Relaxed structures: Im-3m Cr(110) on I4/mcm Ta2Ni(101)

4 cells of Cr(110) on 2 of Ta2Ni(101), with [1-11] along [1-1-1]; the film is strained by +2.9% and −4.7% in the plane and +1.0% along its normal. The learned potential PET-MAD placed the film on the substrate, for up to three pairs of terminations. DFT then relaxed up to 6 Å on each side of the interface, with the rest of the substrate held and the rest of the film rigid, and the same atoms of each slab alone.

The interface (48 Cr, 14 Ni and 28 Ta atoms), relaxed in r2SCAN+rVV10:
90
Lattice="4.9849 0 0 2.3413 9.691 0 0 0 38.4" pbc="T T F"
Ta 4.051 0.545 7.086
Ta 5.222 5.391 7.086
Ni 1.558 1.138 7.224
Ni 2.728 5.984 7.224
Ta 2.789 3.408 7.703
Ta 3.959 8.253 7.703
Ta 5.195 2.835 8.787
Ta 6.366 7.68 8.787
Ni 0.317 0.24 9.149
Ni 1.487 5.085 9.149
Ta 2.774 0.937 9.459
Ta 3.945 5.782 9.459
Ta 2.792 3.421 10.682
Ta 3.963 8.267 10.682
Ni 5.277 4.159 11.017
Ni 6.447 9.005 11.017
Ta 0.397 1.568 11.379
Ta 1.568 6.414 11.379
Ta 2.818 0.97 12.564
Ta 3.988 5.816 12.564
Ni 4.097 3.225 12.91
Ni 5.268 8.071 12.91
Ta 1.605 3.939 13.256
Ta 2.775 8.785 13.256
Ta 0.422 1.587 14.463
Ta 1.593 6.433 14.463
Ni 2.918 2.291 14.824
Ni 4.088 7.136 14.824
Ta 4.198 4.538 15.15
Ta 5.369 9.384 15.15
Ta 1.614 3.966 16.369
Ta 2.785 8.812 16.369
Ni 1.73 1.31 16.681
Ni 2.9 6.156 16.681
Ta 4.266 2.067 17.046
Ta 5.436 6.912 17.046
Ta 4.248 4.582 18.276
Ta 5.419 9.427 18.275
Ta 1.924 2.665 18.72
Ta 3.091 7.511 18.72
Ni 0.556 0.427 18.786
Ni 1.726 5.272 18.786
Cr 3.912 1.628 20.61
Cr 5.083 6.474 20.609
Cr 3.204 4.019 20.789
Cr 5.686 4.039 20.798
Cr 4.374 8.864 20.789
Cr 6.856 8.885 20.798
Cr 1.394 1.548 20.9
Cr 2.565 6.393 20.9
Cr 0.448 0.37 22.897
Cr 2.96 0.372 22.902
Cr 2.304 2.793 22.89
Cr 4.776 2.793 22.892
Cr 1.618 5.216 22.897
Cr 4.131 5.218 22.902
Cr 3.474 7.638 22.89
Cr 5.946 7.638 22.892
Cr 1.37 1.576 25.003
Cr 3.863 1.575 25.004
Cr 3.2 3.999 25.001
Cr 5.696 3.994 25.002
Cr 2.54 6.421 25.003
Cr 5.033 6.421 25.003
Cr 4.371 8.845 25.001
Cr 6.866 8.839 25.002
Cr 0.453 0.362 27.111
Cr 2.946 0.362 27.111
Cr 2.284 2.785 27.111
Cr 4.777 2.785 27.111
Cr 1.624 5.207 27.111
Cr 4.116 5.207 27.111
Cr 3.455 7.63 27.111
Cr 5.948 7.63 27.111
Cr 1.369 1.573 29.218
Cr 3.861 1.573 29.218
Cr 3.2 3.996 29.218
Cr 5.693 3.996 29.218
Cr 2.539 6.419 29.218
Cr 5.032 6.419 29.218
Cr 4.371 8.841 29.218
Cr 6.863 8.841 29.218
Cr 0.453 0.362 31.325
Cr 2.946 0.362 31.325
Cr 2.284 2.785 31.325
Cr 4.777 2.785 31.325
Cr 1.624 5.207 31.325
Cr 4.116 5.207 31.325
Cr 3.455 7.63 31.325
Cr 5.948 7.63 31.325

The slab of I4/mcm Ta2Ni(101) alone (14 Ni and 28 Ta atoms), relaxed in r2SCAN+rVV10:
42
Lattice="4.9849 0 0 2.3413 9.691 0 0 0 25.6" pbc="T T F"
Ta 4.051 0.545 6.975
Ta 5.222 5.391 6.975
Ni 1.558 1.138 7.113
Ni 2.728 5.984 7.113
Ta 2.789 3.408 7.592
Ta 3.959 8.253 7.592
Ta 5.195 2.835 8.676
Ta 6.366 7.68 8.676
Ni 0.317 0.24 9.038
Ni 1.487 5.085 9.038
Ta 2.774 0.937 9.348
Ta 3.945 5.782 9.348
Ta 2.792 3.421 10.571
Ta 3.963 8.267 10.571
Ni 5.277 4.159 10.906
Ni 6.447 9.005 10.906
Ta 0.397 1.568 11.268
Ta 1.568 6.414 11.268
Ta 2.818 0.97 12.453
Ta 3.988 5.816 12.453
Ni 4.097 3.225 12.799
Ni 5.268 8.071 12.799
Ta 1.605 3.939 13.145
Ta 2.775 8.785 13.145
Ta 0.438 1.6 14.35
Ta 1.609 6.445 14.35
Ni 2.932 2.298 14.707
Ni 4.102 7.144 14.707
Ta 4.215 4.546 15.048
Ta 5.385 9.391 15.048
Ta 1.658 3.978 16.27
Ta 2.829 8.823 16.27
Ni 1.765 1.366 16.589
Ni 2.936 6.211 16.589
Ta 4.269 2.098 16.962
Ta 5.439 6.944 16.962
Ta 4.291 4.565 18.045
Ta 5.462 9.41 18.045
Ni 0.636 0.37 18.549
Ni 1.806 5.216 18.549
Ta 1.838 2.612 18.659
Ta 3.009 7.457 18.659

The strained slab of Im-3m Cr(110) alone (48 Cr atoms), relaxed in r2SCAN+rVV10:
48
Lattice="4.9849 0 0 2.3413 9.691 0 0 0 24" pbc="T T F"
Cr 1.354 1.55 6.733
Cr 3.846 1.55 6.733
Cr 3.185 3.973 6.733
Cr 5.678 3.973 6.733
Cr 2.524 6.395 6.733
Cr 5.017 6.395 6.733
Cr 4.356 8.818 6.733
Cr 6.848 8.818 6.733
Cr 0.438 0.338 8.84
Cr 2.93 0.338 8.84
Cr 2.269 2.761 8.84
Cr 4.762 2.761 8.84
Cr 1.609 5.184 8.84
Cr 4.101 5.184 8.84
Cr 3.44 7.607 8.84
Cr 5.933 7.607 8.84
Cr 1.354 1.55 10.947
Cr 3.846 1.55 10.947
Cr 3.185 3.973 10.947
Cr 5.678 3.973 10.947
Cr 2.524 6.395 10.947
Cr 5.017 6.395 10.947
Cr 4.356 8.818 10.947
Cr 6.848 8.818 10.947
Cr 0.438 0.338 13.053
Cr 2.93 0.338 13.053
Cr 2.269 2.761 13.053
Cr 4.762 2.761 13.053
Cr 1.609 5.184 13.053
Cr 4.101 5.184 13.053
Cr 3.44 7.607 13.053
Cr 5.933 7.607 13.053
Cr 1.354 1.55 15.16
Cr 3.846 1.55 15.16
Cr 3.185 3.973 15.16
Cr 5.678 3.973 15.16
Cr 2.524 6.395 15.16
Cr 5.017 6.395 15.16
Cr 4.356 8.818 15.16
Cr 6.848 8.818 15.16
Cr 0.438 0.338 17.267
Cr 2.93 0.338 17.267
Cr 2.269 2.761 17.267
Cr 4.762 2.761 17.267
Cr 1.609 5.184 17.267
Cr 4.101 5.184 17.267
Cr 3.44 7.607 17.267
Cr 5.933 7.607 17.267

The interface (48 Cr, 14 Ni and 28 Ta atoms), relaxed in r2SCAN+rVV10:
90
Lattice="4.9849 0 0 2.3413 9.691 0 0 0 38.4" pbc="T T F"
Ta 5.181 2.824 6.827
Ta 6.352 7.669 6.827
Ta 3.895 0.502 7.789
Ta 5.066 5.347 7.789
Ni 1.473 1.183 8.03
Ni 2.644 6.028 8.03
Ta 2.753 3.473 8.284
Ta 3.924 8.319 8.284
Ta 5.153 2.844 9.622
Ta 6.324 7.689 9.622
Ni 0.302 0.225 9.921
Ni 1.473 5.07 9.921
Ta 2.782 0.95 10.301
Ta 3.953 5.795 10.301
Ta 2.782 3.434 11.497
Ta 3.953 8.279 11.497
Ni 5.275 4.156 11.832
Ni 6.446 9.001 11.832
Ta 0.392 1.556 12.17
Ta 1.562 6.402 12.17
Ta 2.818 0.97 13.379
Ta 3.988 5.816 13.379
Ni 4.097 3.225 13.725
Ni 5.268 8.071 13.725
Ta 1.609 3.94 14.1
Ta 2.78 8.785 14.1
Ta 0.422 1.605 15.3
Ta 1.593 6.45 15.3
Ni 2.947 2.295 15.649
Ni 4.117 7.141 15.648
Ta 4.216 4.571 15.938
Ta 5.387 9.417 15.938
Ta 1.667 3.904 17.166
Ta 2.837 8.749 17.166
Ni 1.695 1.445 17.516
Ni 2.865 6.291 17.516
Ta 4.263 2.177 18.001
Ta 5.433 7.022 18.001
Ta 4.213 4.742 18.821
Ta 5.384 9.588 18.821
Ni 0.536 0.308 19.292
Ni 1.707 5.154 19.292
Cr 3.95 1.323 21.018
Cr 3.241 3.704 21.015
Cr 5.726 3.696 21.014
Cr 5.12 6.169 21.018
Cr 4.411 8.55 21.015
Cr 6.896 8.542 21.014
Cr 1.524 1.354 21.072
Cr 2.694 6.199 21.072
Cr 0.536 0.103 23.124
Cr 3.031 0.097 23.137
Cr 2.369 2.527 23.139
Cr 4.852 2.523 23.136
Cr 1.707 4.948 23.124
Cr 4.202 4.942 23.137
Cr 3.54 7.372 23.139
Cr 6.023 7.369 23.136
Cr 1.449 1.315 25.242
Cr 3.942 1.314 25.243
Cr 3.283 3.738 25.243
Cr 5.777 3.735 25.243
Cr 2.62 6.161 25.242
Cr 5.112 6.159 25.243
Cr 4.453 8.583 25.243
Cr 6.947 8.581 25.243
Cr 0.534 0.103 27.352
Cr 3.026 0.103 27.352
Cr 2.365 2.526 27.352
Cr 4.858 2.526 27.352
Cr 1.704 4.949 27.352
Cr 4.197 4.949 27.352
Cr 3.536 7.371 27.352
Cr 6.029 7.371 27.352
Cr 1.45 1.315 29.459
Cr 3.942 1.315 29.459
Cr 3.281 3.737 29.459
Cr 5.774 3.737 29.459
Cr 2.62 6.16 29.459
Cr 5.113 6.16 29.459
Cr 4.452 8.583 29.459
Cr 6.944 8.583 29.459
Cr 0.534 0.103 31.566
Cr 3.026 0.103 31.566
Cr 2.365 2.526 31.566
Cr 4.858 2.526 31.566
Cr 1.704 4.949 31.566
Cr 4.197 4.949 31.566
Cr 3.536 7.371 31.566
Cr 6.029 7.371 31.566

The slab of I4/mcm Ta2Ni(101) alone (14 Ni and 28 Ta atoms), relaxed in r2SCAN+rVV10:
42
Lattice="4.9849 0 0 2.3413 9.691 0 0 0 25.6" pbc="T T F"
Ta 5.181 2.824 6.558
Ta 6.352 7.669 6.558
Ta 3.895 0.502 7.52
Ta 5.066 5.347 7.52
Ni 1.473 1.183 7.762
Ni 2.644 6.028 7.762
Ta 2.753 3.473 8.015
Ta 3.924 8.319 8.015
Ta 5.153 2.844 9.353
Ta 6.324 7.689 9.353
Ni 0.302 0.225 9.652
Ni 1.473 5.07 9.652
Ta 2.782 0.95 10.032
Ta 3.953 5.795 10.032
Ta 2.782 3.434 11.228
Ta 3.953 8.279 11.228
Ni 5.275 4.156 11.563
Ni 6.446 9.001 11.563
Ta 0.392 1.556 11.901
Ta 1.562 6.402 11.901
Ta 2.818 0.97 13.111
Ta 3.988 5.816 13.111
Ni 4.097 3.225 13.457
Ni 5.268 8.071 13.457
Ta 1.617 3.943 13.823
Ta 2.787 8.789 13.823
Ta 0.457 1.598 14.99
Ta 1.628 6.443 14.99
Ni 2.922 2.299 15.36
Ni 4.093 7.144 15.36
Ta 4.201 4.549 15.704
Ta 5.372 9.394 15.704
Ta 1.643 3.93 17.011
Ta 2.813 8.776 17.011
Ni 1.769 1.413 17.286
Ni 2.94 6.259 17.286
Ta 4.274 2.043 17.517
Ta 5.445 6.889 17.517
Ta 4.176 4.555 18.558
Ta 5.347 9.401 18.558
Ni 0.444 0.451 19.079
Ni 1.614 5.296 19.079

The interface (48 Cr, 14 Ni and 28 Ta atoms), relaxed in r2SCAN+rVV10:
90
Lattice="4.9849 0 0 2.3413 9.691 0 0 0 38.4" pbc="T T F"
Ni 1.544 1.337 6.825
Ni 2.715 6.183 6.825
Ta 2.782 3.496 7.323
Ta 3.953 8.342 7.323
Ta 5.197 2.803 8.371
Ta 6.368 7.649 8.371
Ni 0.302 0.237 8.608
Ni 1.472 5.083 8.608
Ta 2.859 0.952 8.87
Ta 4.03 5.798 8.87
Ta 2.793 3.443 10.196
Ta 3.964 8.288 10.196
Ni 5.278 4.166 10.517
Ni 6.449 9.012 10.517
Ta 0.4 1.552 10.884
Ta 1.571 6.398 10.884
Ta 2.818 0.97 12.066
Ta 3.988 5.816 12.066
Ni 4.097 3.225 12.412
Ni 5.268 8.071 12.412
Ta 1.605 3.939 12.758
Ta 2.775 8.785 12.758
Ta 0.434 1.589 13.967
Ta 1.605 6.435 13.967
Ni 2.895 2.3 14.313
Ni 4.066 7.146 14.313
Ta 4.177 4.556 14.69
Ta 5.347 9.402 14.69
Ta 1.617 4.002 15.861
Ta 2.787 8.847 15.862
Ni 1.732 1.388 16.257
Ni 2.902 6.233 16.257
Ta 4.222 2.08 16.465
Ta 5.392 6.926 16.465
Ta 4.175 4.58 17.904
Ta 5.346 9.425 17.902
Ni 0.599 0.333 18.156
Ni 1.77 5.178 18.155
Ta 1.77 2.704 18.478
Ta 2.942 7.549 18.478
Ta 4.227 2.063 19.154
Ta 5.399 6.909 19.154
Cr 2.725 3.79 20.94
Cr 5.234 3.824 20.931
Cr 3.896 8.635 20.94
Cr 6.406 8.671 20.931
Cr 0.897 1.333 21.044
Cr 2.068 6.178 21.044
Cr 3.242 1.284 21.21
Cr 4.412 6.129 21.209
Cr 4.925 0.119 23.14
Cr 4.26 2.557 23.139
Cr 6.096 4.965 23.14
Cr 5.43 7.403 23.138
Cr 2.421 0.104 23.159
Cr 1.748 2.569 23.153
Cr 3.592 4.95 23.159
Cr 2.919 7.415 23.153
Cr 0.836 1.33 25.254
Cr 3.33 1.331 25.253
Cr 2.672 3.752 25.257
Cr 5.163 3.755 25.26
Cr 2.007 6.176 25.254
Cr 4.5 6.177 25.253
Cr 3.842 8.598 25.257
Cr 6.334 8.6 25.26
Cr 2.413 0.118 27.365
Cr 4.906 0.118 27.365
Cr 1.752 2.541 27.365
Cr 4.245 2.541 27.365
Cr 3.584 4.964 27.365
Cr 6.077 4.964 27.365
Cr 2.923 7.386 27.365
Cr 5.416 7.386 27.365
Cr 0.837 1.33 29.472
Cr 3.329 1.33 29.472
Cr 2.668 3.752 29.472
Cr 5.161 3.752 29.472
Cr 2.007 6.175 29.472
Cr 4.5 6.175 29.472
Cr 3.839 8.598 29.472
Cr 6.331 8.598 29.472
Cr 2.413 0.118 31.579
Cr 4.906 0.118 31.579
Cr 1.752 2.541 31.579
Cr 4.245 2.541 31.579
Cr 3.584 4.964 31.579
Cr 6.077 4.964 31.579
Cr 2.923 7.386 31.579
Cr 5.416 7.386 31.579

The slab of I4/mcm Ta2Ni(101) alone (14 Ni and 28 Ta atoms), relaxed in r2SCAN+rVV10:
42
Lattice="4.9849 0 0 2.3413 9.691 0 0 0 25.6" pbc="T T F"
Ni 1.544 1.337 6.559
Ni 2.715 6.183 6.559
Ta 2.782 3.496 7.056
Ta 3.953 8.342 7.056
Ta 5.197 2.803 8.105
Ta 6.368 7.649 8.105
Ni 0.302 0.237 8.341
Ni 1.472 5.083 8.341
Ta 2.859 0.952 8.603
Ta 4.03 5.798 8.603
Ta 2.793 3.443 9.93
Ta 3.964 8.288 9.93
Ni 5.278 4.166 10.25
Ni 6.449 9.012 10.25
Ta 0.4 1.552 10.618
Ta 1.571 6.398 10.618
Ta 2.818 0.97 11.799
Ta 3.988 5.816 11.799
Ni 4.097 3.225 12.145
Ni 5.268 8.071 12.145
Ta 1.605 3.939 12.492
Ta 2.775 8.785 12.492
Ta 0.434 1.589 13.701
Ta 1.605 6.435 13.701
Ni 2.929 2.306 14.051
Ni 4.1 7.151 14.051
Ta 4.215 4.575 14.407
Ta 5.386 9.42 14.407
Ta 1.667 3.992 15.576
Ta 2.838 8.838 15.576
Ni 1.762 1.378 15.965
Ni 2.932 6.223 15.965
Ta 4.235 2.11 16.288
Ta 5.406 6.955 16.288
Ta 4.227 4.604 17.628
Ta 5.398 9.45 17.628
Ni 0.594 0.465 17.869
Ni 1.764 5.31 17.869
Ta 1.857 2.792 18.095
Ta 3.028 7.638 18.095
Ta 4.293 2.11 19.057
Ta 5.464 6.955 19.057
